Relaxed structures: Ru3Rh on amorphous HfSiO4

The learned potential PET-MAD made the oxide and the electrode by melting and quenching. DFT then relaxed the atoms toward forces of 0.1 eV/Å.

A periodic stack of oxide and electrode (Hf19O76Rh22Ru67Si19), relaxed in r2SCAN:
203
Lattice="10.5 0 0 0 10.5 0 0 0 27.9352" pbc="T T T"
Hf 8.16 6.33 0.086
O 1.266 10.098 0.066
O 9.949 3.138 0.31
O 4.264 8.637 0.262
O 6.813 4.971 0.494
Si 5.543 4.058 0.868
O 4.115 4.957 0.911
O 9.224 0.283 1.18
Hf 0.725 6.96 1.34
O 2.83 6.928 1.524
O 7.378 7.608 1.582
Si 1.528 10.192 1.68
O 9.516 6.014 1.816
Hf 7.593 9.592 1.759
O 5.746 10.164 1.843
Hf 9.71 2.127 1.932
Si 4.438 9.18 1.855
O 1.483 4.898 2.068
Si 3.035 5.408 2.118
O 3.047 9.967 2.126
O 0.577 8.947 2.185
O 5.698 3.416 2.322
O 1.046 1.111 2.351
O 7.922 2.147 2.772
O 4.736 8.058 2.948
Si 6.894 3.244 3.438
O 0.994 6.939 3.437
O 8.573 8.884 3.439
O 7.696 4.681 3.519
O 3.695 5.15 3.537
Hf 7.712 6.702 3.532
O 10.465 3.061 3.585
Hf 0.091 5.131 3.779
Hf 10.387 8.466 4.181
Hf 1.435 1.791 4.402
O 9.387 6.61 4.621
O 1.182 10.165 4.58
O 6.245 2.757 4.825
O 3.19 2.187 4.935
O 6.466 7.124 4.88
O 1.543 4.669 5.015
Hf 4.672 7.947 4.984
O 4.086 9.866 4.999
Si 3.061 5.277 5.084
O 3.089 6.858 5.364
O 4.063 4.506 6.04
O 0.578 1.335 6.206
Hf 4.788 2.688 6.181
O 10.205 9.093 6.179
Si 0.892 10.216 6.252
Si 3.878 9.996 6.604
O 4.691 8.637 7.013
O 2.267 9.8 6.995
O 4.416 0.9 7.166
Ru 10.37 2.62 7.8
Ru 8.7 9.714 7.769
Ru 9.414 7.319 8.108
Ru 9.495 4.786 8.396
Ru 7.722 2.936 8.518
Rh 5.277 3.897 8.718
Ru 7.202 5.975 8.657
Ru 6.769 0.386 8.888
Ru 4.976 7.764 8.945
Rh 2.292 3.586 9.045
Ru 1.008 6.037 9.156
Ru 2.297 8.152 9.222
Rh 1.394 1.048 9.402
Ru 9.229 0.983 9.409
Ru 4.195 1.509 9.398
Ru 3.59 5.788 9.443
Ru 7.411 8.443 9.545
Ru 10.369 9.137 9.754
Ru 10.394 3.098 10.203
Ru 9.318 6.616 10.401
Ru 5.104 9.799 10.478
Ru 6.321 2.365 10.585
Ru 7.838 4.436 10.576
Ru 5.943 6.222 10.794
Ru 4.155 3.652 10.996
Ru 3.743 7.713 11.209
Ru 2.276 9.873 11.194
Ru 7.466 0.022 11.253
Rh 1.808 4.987 11.268
Ru 1.054 7.549 11.441
Ru 1.998 2.42 11.524
Rh 10.385 0.568 11.665
Ru 4.185 1.186 11.905
Ru 8.6 2.38 11.853
Ru 9.125 8.518 12.015
Ru 9.827 4.701 12.179
Ru 6.457 8.344 12.152
Ru 6.122 4.226 12.623
Ru 3.978 5.658 12.61
Ru 7.828 6.108 12.581
Ru 4.061 9.451 13.114
Rh 6.535 1.638 13.185
Ru 0.669 9.306 13.329
Rh 0.254 2.671 13.428
Ru 2.167 0.85 13.509
Rh 3.696 3.188 13.569
Ru 8.743 0.068 13.686
Rh 10.326 6.841 13.795
Rh 1.712 4.899 13.869
Rh 2.502 7.475 13.929
Ru 8.244 3.558 14.081
Ru 5.139 7.439 14.14
Rh 7.954 7.919 14.316
Ru 6.404 9.94 14.481
Ru 4.425 0.972 14.72
Rh 6.783 5.59 14.911
Ru 4.101 5.287 15.151
Ru 5.793 3.203 15.277
Rh 10.44 0.952 15.359
Ru 1.821 2.826 15.446
Ru 10.216 4.259 15.457
Ru 7.771 1.465 15.699
Ru 0.563 8.809 15.713
Ru 3.883 8.92 15.749
Rh 1.282 6.328 16.125
Ru 2.255 0.331 16.212
Rh 9.023 6.417 16.181
Ru 8.578 9.535 16.223
Ru 6.261 8.174 16.396
Ru 7.918 4.059 16.694
Ru 3.879 2.31 16.827
Ru 5.64 0.155 16.919
Ru 3.92 6.801 17.195
Ru 2.64 4.538 17.295
Ru 9.689 2.347 17.352
Ru 5.174 4.586 17.387
Ru 6.873 6.235 17.644
Ru 2.194 8.655 17.66
Rh 0.081 10.355 17.734
Ru 6.34 2.412 17.81
Rh 0.079 4.728 17.88
Rh 10.276 7.742 17.917
Ru 1.583 2.288 17.959
Ru 8.007 0.579 18.072
Ru 4.689 8.831 18.306
Ru 3.447 0.481 18.475
Rh 7.63 8.531 18.589
Rh 4.168 2.911 19.216
Rh 5.819 0.513 19.43
O 10.015 9.899 20.56
O 5.098 6.253 20.665
O 8.007 7.906 20.694
O 1.908 1.469 21.276
Si 9.328 8.649 21.313
Hf 0.032 1.036 21.546
O 3.783 3.333 21.544
O 7.792 4.799 21.462
Hf 6.843 6.482 21.575
O 9.366 2.597 21.684
Hf 3.812 5.315 21.749
O 10.42 7.526 21.668
O 2.112 6.198 21.939
Si 3.088 2.021 22.22
Si 8.986 4.051 22.259
O 10.325 4.952 22.295
Si 0.612 6.346 22.509
O 4.208 0.922 22.603
O 8.818 9.364 22.7
O 6.205 9.335 23.082
O 5.223 5.923 23.168
O 7.61 7.122 23.339
O 0.28 0.508 23.413
Si 7.618 8.704 23.549
O 2.39 2.443 23.641
O 8.464 3.889 23.819
O 6.865 1.751 23.899
Hf 5.463 0.423 23.97
O 3.339 4.722 24.124
O 0.647 6.687 24.104
Si 7.262 3.136 24.63
Si 4.857 5.234 24.603
Si 2.377 3.552 24.795
O 5.91 4.028 24.813
Si 0.647 0.147 24.91
O 7.838 9.185 25.102
O 2.225 0.111 25.212
O 0.868 3.904 25.174
O 0.085 9.171 25.498
O 4.654 1.228 25.667
O 5.366 9.373 25.847
O 10.293 1.067 26.021
O 4.598 6.034 25.971
Hf 0.557 7.183 25.966
O 7.96 2.918 26.066
O 3.102 3.24 26.218
O 2.514 8.098 26.246
Hf 9.79 3.577 26.346
Si 6.84 8.859 26.347
O 9.479 5.573 26.592
Hf 3.462 9.986 26.615
O 6.98 7.326 26.779
Si 4.144 2.194 26.87
Hf 9.803 10.009 27.286
O 1.555 6.16 27.441
Hf 3.507 6.829 27.426
O 7.639 9.694 27.545
O 5.311 2.975 27.643
O 9.948 7.918 27.729
O 3.457 1.083 27.814

A periodic stack of oxide and electrode (Hf19O76Rh22Ru67Si19), relaxed in r2SCAN:
203
Lattice="10.5 0 0 0 10.5 0 0 0 26.589" pbc="T T T"
O 3.417 5.446 0.032
O 3.43 8.137 0.046
Si 6.61 6.51 0.142
O 7.482 5.127 0.19
Si 7.064 3.564 0.306
Si 3.043 9.71 0.256
O 7.488 7.737 0.646
O 0.273 5.741 0.734
Si 10.473 10.041 0.843
Si 3.808 6.773 0.888
O 6.877 10.449 0.995
O 5.373 6.514 1.211
O 1.641 10.018 1.158
O 4.155 10.399 1.208
O 3.413 3.172 1.357
O 9.766 8.8 1.544
O 7.61 2.997 1.715
O 10.111 0.809 1.802
Si 5.562 0.041 1.998
O 0.403 2.997 2.241
O 3.002 6.916 2.242
Hf 7.895 8.809 2.215
Hf 0.403 4.945 2.522
O 5.516 1.357 2.896
Hf 9.027 2.334 2.886
Si 3.391 3.484 2.937
Hf 1.332 0.95 3.015
O 5.837 9.256 3.004
O 2.313 4.646 3.202
O 8.258 0.213 3.477
O 2.938 2.056 3.649
O 7.879 7.415 3.606
O 4.739 3.812 3.793
O 9.32 4.291 3.761
O 0.695 6.473 3.917
Hf 2.933 6.623 4.181
O 1.33 10.014 4.216
O 0.034 1.703 4.439
O 3.305 8.532 4.451
O 5.03 6.749 4.558
Hf 4.832 1.699 4.743
O 7.927 2.345 4.817
Si 7.83 0.685 4.961
Hf 5.202 8.851 5.046
Si 7.835 7.095 5.175
O 6.328 0.283 5.349
O 3.876 0.142 5.457
Si 0.254 6.591 5.475
Hf 5.219 4.954 5.589
O 3.198 5.213 5.647
O 7.358 5.538 5.563
O 9.339 7.284 5.733
Hf 8.928 4.02 5.81
Si 10.325 1.239 5.992
O 1.464 7.52 6.004
O 6.946 8.19 5.96
Hf 2.274 9.486 5.969
O 8.981 0.263 6.069
O 0.177 5.093 6.122
O 5.181 2.984 6.217
O 1.05 0.462 6.669
O 9.982 2.609 6.764
Ru 3.63 5.638 7.61
Rh 4.137 8.171 7.756
Ru 1.407 4.456 7.975
Ru 6.84 8.688 8.121
Ru 4.638 3.015 8.233
Ru 7.662 5.126 8.19
Rh 1.595 7.202 8.202
Ru 8.96 0.003 8.544
Ru 7.543 2.691 8.513
Ru 6.284 0.593 8.714
Ru 1.083 0.046 8.789
Ru 9.941 5.911 8.921
Ru 3.89 0.425 8.984
Ru 5.474 6.301 8.966
Ru 2.212 2.382 9.229
Rh 10.047 2.261 9.303
Ru 2.68 8.752 9.81
Ru 3.319 4.713 9.914
Rh 10.306 8.308 9.903
Ru 6.014 4.141 9.976
Rh 7.859 7.109 9.956
Ru 5.232 8.584 10.005
Ru 0.761 4.368 10.351
Ru 7.624 9.583 10.355
Ru 8.461 4.237 10.452
Rh 4.386 2.401 10.719
Ru 10.1 0.197 10.924
Rh 7.89 1.602 10.902
Ru 1.721 6.646 10.86
Ru 2.23 0.36 11.075
Rh 5.458 0.271 11.178
Ru 4.276 6.688 11.297
Ru 9.766 6.23 11.482
Ru 10.188 2.686 11.865
Ru 2.269 2.824 11.945
Ru 6.853 5.927 11.89
Ru 1.028 8.94 12.249
Ru 3.623 8.978 12.238
Ru 6.658 3.225 12.399
Rh 4.415 4.414 12.445
Ru 8.978 8.607 12.41
Ru 6.37 8.575 12.451
Ru 0.928 4.749 12.921
Ru 8.81 4.496 13.081
Ru 3.751 0.876 13.247
Rh 9.001 0.748 13.327
Ru 1.07 0.869 13.278
Ru 6.437 0.782 13.385
Rh 2.508 6.857 13.47
Ru 5.068 6.792 13.726
Ru 7.746 6.928 14.032
Ru 10.293 6.881 14.02
Ru 5.095 2.688 14.548
Rh 2.409 9.396 14.521
Ru 5.043 9.374 14.512
Rh 2.402 2.712 14.564
Rh 10.283 2.829 14.595
Ru 10.305 9.331 14.617
Ru 7.686 9.375 14.608
Ru 7.727 2.664 14.678
Ru 3.672 4.958 14.882
Ru 6.41 4.941 14.951
Ru 1.208 5.175 15.412
Ru 9.011 5.09 15.472
Ru 6.382 0.694 15.95
Ru 1.113 0.786 15.915
Ru 3.747 0.75 15.881
Rh 3.647 7.389 15.908
Rh 9.01 0.719 15.965
Ru 6.327 7.398 16.11
Ru 9.057 7.49 16.287
Ru 0.99 7.562 16.307
Ru 6.359 3.162 16.819
Rh 3.68 3.19 16.854
Ru 4.973 5.38 17.043
Ru 1.068 3.186 17.062
Rh 9.001 3.163 17.11
Ru 2.431 9.333 17.224
Ru 7.653 9.301 17.197
Ru 4.965 9.375 17.172
Ru 7.472 5.478 17.373
Rh 2.487 5.412 17.605
Ru 10.326 5.541 17.582
Ru 5.061 1.302 17.999
Rh 10.306 1.033 18.107
Ru 2.506 1.178 18.084
Ru 7.606 1.223 18.096
Rh 4.277 7.364 18.374
Rh 5.17 3.89 18.983
O 10.018 4.653 19.653
Hf 0.837 3.088 19.756
O 2.605 1.995 20.062
O 10.379 1.401 20.19
O 9.437 7.157 20.281
O 7.489 5.17 20.571
Si 9.042 5.566 20.587
O 4.355 3.763 20.984
O 8.118 0.562 21.187
Si 3.231 2.67 21.419
Si 9.594 1.141 21.597
O 6.428 2.469 21.719
Si 10.167 7.242 21.763
O 1.258 7.398 21.82
O 1.869 3.524 21.874
Hf 6.151 4.423 21.878
O 9.716 5.66 22.103
Si 6.917 1.026 22.197
O 9.507 2.651 22.224
O 5.746 10.444 22.347
O 10.354 0.141 22.567
O 3.583 1.722 22.678
O 9.41 8.241 22.774
O 4.945 5.764 22.891
O 6.964 7.427 23.07
O 2.383 9.611 23.055
Hf 2.37 7.561 23.443
O 7.323 4.371 23.481
Hf 4.179 10.457 23.578
O 7.695 1.298 23.66
Si 5.554 6.993 23.739
O 4.397 8.173 23.691
Si 8.274 7.933 23.897
Hf 8.713 3.197 23.978
Hf 1.65 3.58 23.956
O 1.829 5.707 24.18
Hf 0.855 10.374 24.239
O 0.876 1.836 24.366
O 10.308 4.265 24.708
O 7.841 9.244 24.718
O 1.015 8.077 24.797
O 8.905 6.827 24.893
O 5.409 0.385 25.103
O 3.141 3.315 25.242
O 5.882 6.673 25.295
Hf 0.185 6.2 25.412
O 2.773 10.387 25.417
Hf 7.246 0.41 25.503
O 7.814 2.556 25.82
O 10.112 10.331 25.909
O 5.477 3.552 26.55
Si 3.88 3.876 26.542

A periodic stack of oxide and electrode (Hf19O76Rh22Ru67Si19), relaxed in r2SCAN:
203
Lattice="10.5 0 0 0 10.5 0 0 0 26.6822" pbc="T T T"
O 6.008 6.739 0.027
O 6.392 1.208 0.102
O 9.244 8.405 0.191
Hf 5.708 3.208 0.269
O 4.243 10.435 0.334
O 9.532 0.744 0.518
O 6.541 9.231 0.532
O 2.042 8.843 0.787
O 4.392 4.851 0.874
Si 5.702 0.037 1.035
Si 6.073 7.822 1.236
Hf 2.57 0.564 1.274
O 9.554 6.201 1.306
O 2.266 6.428 1.319
O 3.371 2.35 1.438
O 0.84 3.752 1.383
Hf 2.633 4.176 1.852
O 4.636 7.993 1.92
Si 9.767 0.821 2.125
O 5.919 3.272 2.231
Hf 9.573 4.214 2.282
O 7.213 7.502 2.299
O 0.873 0.595 2.517
Hf 9.026 8.033 2.476
O 5.732 0.196 2.608
O 9.289 2.262 2.646
Hf 2.762 7.867 2.634
O 9.035 9.985 2.698
O 3.131 9.976 3.068
O 7.857 4.692 3.168
Si 6.34 4.248 3.449
O 5.458 5.635 3.536
O 0.959 8.377 3.629
O 0.049 5.053 3.74
O 2.711 3.947 3.816
O 3.385 6.985 4.288
Hf 4.977 9.903 4.303
O 9.12 7.733 4.437
Hf 1.694 10.402 4.58
Si 4.936 6.681 4.669
O 5.692 8.125 4.678
O 1.636 1.791 4.959
O 6.162 3.643 4.961
Si 0.091 8.008 5.012
Si 2.254 3.264 5.206
Si 10.489 5.221 5.334
O 5.786 0.736 5.447
O 3.337 9.926 5.572
O 0.599 6.678 5.757
O 1.063 4.146 5.947
O 9.02 5.004 5.936
O 0.409 9.373 5.853
O 5.273 5.991 6.132
O 3.482 3.121 6.262
Hf 5.302 2.272 6.467
Hf 7.14 5.023 6.487
O 6.946 3.187 7.17
Rh 8.951 0.372 7.74
Rh 4.084 9.462 7.656
Ru 4.504 6.354 8.118
Ru 0.375 9.252 8.111
Rh 0.55 4.195 8.163
Ru 8.516 8.261 8.419
Ru 2.714 2.901 8.643
Ru 6.104 8.273 8.632
Ru 0.684 1.458 8.67
Ru 10.453 6.679 8.8
Ru 2.567 7.816 8.798
Rh 4.522 1.193 8.911
Rh 7.218 6.002 8.89
Ru 7.177 3.284 9.122
Rh 6.855 0.369 9.354
Ru 2.294 10.305 9.437
Ru 2.465 5.354 9.484
Ru 9 1.971 9.765
Rh 4.629 4.248 9.926
Ru 9.188 4.581 10.04
Ru 9.182 9.909 10.133
Rh 4.503 9.264 10.256
Ru 0.975 3.389 10.52
Rh 5.324 6.735 10.62
Rh 0.774 8.473 10.562
Ru 8.899 7.195 10.728
Ru 5.876 2.268 10.943
Ru 3.222 1.948 11.06
Ru 6.994 8.914 11.098
Rh 0.69 0.724 11.212
Ru 6.848 4.709 11.161
Ru 0.64 5.978 11.226
Ru 2.905 7.218 11.371
Ru 7.798 0.772 11.843
Ru 2.857 4.563 11.984
Ru 2.684 9.859 12.135
Ru 9.555 2.552 12.211
Ru 5.062 0.317 12.394
Ru 9.047 5.015 12.535
Ru 9.151 9.016 12.601
Rh 7.258 7.018 12.869
Rh 1.455 2.626 13.033
Ru 4.666 2.761 13.048
Rh 4.787 8.199 12.974
Ru 0.988 7.862 13.129
Ru 5.225 5.276 13.155
Ru 7.282 3.015 13.361
Ru 0.806 0.14 13.736
Ru 0.89 5.162 13.704
Ru 6.951 9.612 13.735
Ru 3.086 6.475 13.857
Ru 8.862 0.914 14.201
Ru 3.203 1.005 14.167
Ru 9.406 6.806 14.293
Ru 9.568 3.505 14.618
Ru 3.001 4.02 14.581
Ru 5.778 1.169 14.749
Ru 7.519 5.19 14.744
Ru 2.67 8.972 14.655
Ru 9.874 9.123 15.118
Ru 5.198 6.68 15.241
Ru 5.382 3.809 15.368
Ru 1.076 1.941 15.624
Ru 1.133 6.928 15.569
Ru 7.492 7.879 15.575
Ru 5.081 9.262 15.629
Ru 7.575 2.619 15.941
Ru 7.446 10.393 16.309
Ru 1.246 4.533 16.379
Ru 2.926 0.153 16.573
Rh 3.389 2.605 16.727
Ru 9.367 5.832 16.735
Ru 3.765 5.193 16.81
Ru 3.328 7.606 16.816
Rh 9.871 0.492 16.895
Ru 1.109 9.057 16.999
Ru 6.771 5.402 17.075
Rh 9.82 3.137 17.241
Ru 5.324 0.825 17.363
Ru 9.214 8.415 17.448
Ru 5.892 7.652 17.592
Ru 5.81 3.357 17.85
Rh 0.923 6.752 18.047
Rh 1.34 1.466 18.111
Rh 7.7 1.509 18.311
Ru 4.205 9.289 18.355
Ru 7.927 6.808 18.732
Rh 7.231 9.485 18.66
Rh 8.112 4.197 18.809
Si 4.031 1.74 19.24
O 4.696 3.237 19.694
O 2.481 1.778 19.926
O 3.588 8.892 20.322
O 4.821 0.959 20.594
O 2.055 6.539 21.004
O 7.42 2.887 21.07
Si 3.365 7.493 21.11
O 4.714 6.606 21.163
Hf 5.488 2.795 21.51
Hf 1.675 2.085 21.784
O 10.249 2.141 21.777
Hf 4.154 10.165 22.007
O 1.97 4.074 22.17
O 8.317 0.01 22.255
Si 1.525 5.614 22.276
O 6.99 5.812 22.344
O 5.948 9.317 22.307
O 2.052 0.13 22.398
Hf 8.441 1.969 22.507
O 10.466 5.856 22.51
Si 5.43 6.01 22.504
O 3.74 2.19 22.596
O 4.848 4.469 22.614
O 3.225 8.228 22.602
Si 7.455 9.331 22.937
O 6.254 1.655 23.122
O 8.309 7.976 23.053
Hf 8.688 6.04 23.352
O 2.467 6.003 23.595
O 8.501 3.858 23.773
O 4.915 6.896 23.797
O 1.597 2.119 24.03
Hf 3.581 3.607 24.081
Si 3.325 7.345 24.061
O 4.05 10.35 24.087
Hf 1.877 10.446 24.384
O 7.197 9.77 24.559
O 0.001 9.957 24.642
O 8.455 1.558 24.74
Hf 5.668 0.729 24.755
O 2.397 8.444 24.934
Si 8.666 3.116 25.228
O 5.138 4.677 25.244
O 4.589 2.329 25.321
O 8.814 6.206 25.319
Si 1.227 2.68 25.562
O 10.218 3.219 25.708
O 2.319 3.856 25.696
Hf 8.934 10.147 25.725
O 3.479 6.724 25.824
O 0.716 6.858 25.982
O 1.628 1.189 26.223
Si 4.763 5.812 26.309
O 7.62 3.581 26.381
Si 9.684 6.859 26.49
Si 2.092 7.471 26.562

A periodic stack of oxide and electrode (Hf19O76Rh22Ru67Si19), relaxed in r2SCAN:
203
Lattice="10.5 0 0 0 10.5 0 0 0 27.4992" pbc="T T T"
Hf 1.291 8.885 0.044
O 8.69 3.197 0.055
O 3.401 9.566 0.089
Si 8.403 8.499 0.382
O 1.365 2.865 0.47
O 8.016 10.081 0.646
Hf 6.955 3.829 0.697
O 5.178 7.425 0.739
O 0.822 0.063 0.825
O 3.82 1.429 1.075
Hf 10.051 4.038 1.144
O 2.245 7.441 1.338
O 6.69 1.836 1.677
O 8.19 7.671 1.745
Si 7.157 0.259 1.82
Hf 1.665 1.451 1.878
Hf 4.281 8.67 1.931
O 5.211 4.07 2.011
O 8.251 4.785 1.971
O 5.71 10.073 2.147
O 0.165 5.85 2.375
O 10.385 2.463 2.468
Si 1.466 6.817 2.638
O 2.75 9.894 2.64
Hf 4.82 2.093 2.827
O 8.127 0.124 3.171
O 2.866 2.602 3.21
Hf 8.662 6.417 3.166
O 0.759 8.203 3.276
Hf 4.896 5.405 3.561
O 2.583 6.141 3.643
O 4.673 7.641 3.629
O 0.946 0.512 3.806
O 6.735 6.083 3.834
Si 1.632 9.522 3.763
Hf 9.729 1.741 4.26
O 8.009 2.655 4.386
O 5.482 3.483 4.41
O 8.29 8.138 4.391
O 4.433 1.054 4.492
Si 8.118 9.739 4.582
O 9.36 5.383 4.919
Hf 2.646 2.059 5.226
O 0.607 2.783 5.224
O 2.269 9.155 5.157
O 6.624 9.685 5.222
Si 6.746 2.971 5.341
O 9.225 0.076 5.404
Hf 6.276 7.602 5.368
O 4.733 5.977 5.538
Hf 3.088 7.376 5.551
O 2.867 3.878 5.978
Hf 0.858 4.656 6.214
Si 8.418 5.269 6.249
O 1.38 6.588 6.187
O 4.623 8.593 6.227
O 6.411 1.726 6.29
O 7.201 4.217 6.261
Hf 5.155 0.143 6.503
O 7.676 6.675 6.535
O 3.352 0.982 6.735
O 9.556 4.723 7.292
Ru 4.225 5.014 7.377
Rh 9.856 0.132 7.733
Ru 1.528 7.577 8.144
Ru 2.115 3.55 8.199
Ru 4.275 7.693 8.19
Rh 9.467 7.771 8.248
Ru 6.884 7.762 8.263
Rh 5.895 3.498 8.456
Rh 7.753 1.533 8.617
Ru 3.749 1.409 8.736
Ru 9.959 3.104 8.822
Ru 0.191 5.597 9.025
Ru 1.123 1.334 9.066
Ru 2.84 5.766 9.225
Rh 2.813 9.602 9.252
Ru 5.62 9.908 9.307
Ru 8.238 9.586 9.508
Ru 8.052 5.913 9.603
Rh 5.431 5.808 9.742
Ru 0.355 9.3 9.68
Rh 3.953 3.496 10.086
Ru 5.817 1.803 10.29
Ru 7.793 3.52 10.281
Ru 1.446 3.76 10.576
Ru 9.253 1.425 10.678
Ru 9.381 7.616 10.837
Ru 6.579 7.917 10.768
Rh 1.386 7.003 10.905
Rh 3.988 7.894 10.884
Ru 3.984 0.237 11.199
Ru 1.487 1.03 11.356
Ru 7.096 10.409 11.535
Rh 10.063 5.203 11.558
Ru 3.367 5.326 11.727
Ru 5.622 3.943 11.967
Ru 1.758 9.232 12.045
Rh 7.595 5.548 12.093
Ru 9.632 9.847 12.154
Ru 3.193 2.629 12.433
Rh 0.081 2.784 12.501
Ru 7.988 2.557 12.723
Ru 7.882 8.145 12.866
Ru 5.289 9.122 12.905
Rh 5.554 1.491 12.953
Ru 5.443 6.573 12.979
Ru 10.469 7.393 13.124
Rh 2.964 7.418 13.276
Rh 1.36 5.151 13.498
Ru 3.369 0.132 13.685
Rh 0.678 0.372 13.864
Ru 9.228 4.533 13.929
Ru 7.79 0.229 14.011
Ru 3.916 4.772 14.131
Ru 6.483 4.421 14.318
Ru 1.598 2.626 14.59
Ru 7.859 6.455 14.703
Ru 9.503 2.114 14.804
Ru 9.44 9.022 14.797
Ru 4.104 2.348 14.932
Ru 1.462 8.661 15.047
Ru 6.626 8.613 15.166
Ru 7.072 2.284 15.311
Ru 4.081 8.598 15.404
Ru 5.491 0.38 15.487
Ru 5.368 6.344 15.62
Ru 2.61 6.41 15.588
Ru 10.3 6.683 15.639
Ru 0.237 4.322 15.918
Ru 2.456 0.557 15.976
Ru 2.785 3.981 16.38
Rh 8.128 4.423 16.51
Rh 10.373 0.239 16.564
Ru 5.439 3.901 16.749
Ru 7.764 10.161 16.771
Ru 8.2 7.555 16.952
Ru 8.806 2.035 17.2
Ru 1.114 2.332 17.269
Ru 5.666 8.117 17.428
Ru 2.583 8.189 17.396
Rh 0.021 8.419 17.51
Ru 4.306 10.144 17.578
Rh 6.206 1.573 17.652
Ru 3.769 2.094 17.698
Ru 3.947 5.936 17.741
Ru 1.308 6.022 17.724
Ru 6.582 5.857 17.838
Ru 1.805 10.344 18.224
Rh 10.163 4.187 18.343
Rh 2.376 3.882 18.852
O 10.204 4.602 20.564
O 6.758 9.283 20.828
O 7.762 3.826 20.894
O 7.965 6.471 20.865
O 2.208 3.276 20.974
Si 8.73 5.082 21.173
O 4.651 0.47 21.459
O 7.112 1.398 21.598
O 5.276 3.339 21.572
Si 0.971 4.176 21.555
Si 6.214 0.043 21.67
Hf 3.777 2.213 21.912
Si 6.833 2.966 21.882
O 1.565 5.554 22.144
Hf 7.095 7.789 22.111
O 9.136 5.151 22.719
O 0.386 3.244 22.765
O 5.454 7.038 22.912
O 1.474 8.085 22.884
O 6.513 9.87 23.198
O 1.701 1.055 23.329
O 7.19 3.347 23.431
Si 1.579 6.561 23.401
O 2.897 3.259 23.626
O 8.446 7.517 23.557
O 4.886 1.742 23.757
Si 1.394 2.577 23.825
Hf 1.992 9.651 23.922
Si 9.145 6.12 23.994
O 3.064 6.381 24.126
Si 4.692 6.466 24.215
O 3.873 9.422 24.224
O 5.325 4.903 24.393
O 0.252 6.26 24.359
Hf 5.333 0.051 24.672
Si 6.876 4.236 24.743
O 8.088 5.292 24.994
Hf 4.245 3.125 25.225
O 0.934 2.852 25.337
O 5.175 7.184 25.581
O 1.329 9.261 25.627
O 6.271 3.235 25.92
O 3.568 1.345 25.968
O 2.999 4.166 26.313
Si 1.463 3.767 26.605
O 5.6 0.149 26.674
O 7.348 7.957 26.761
Si 6.052 6.995 26.959
O 0.446 4.924 27.054
O 6.485 5.471 27.209
Si 4.111 0.485 27.258
O 9.924 8.288 27.435
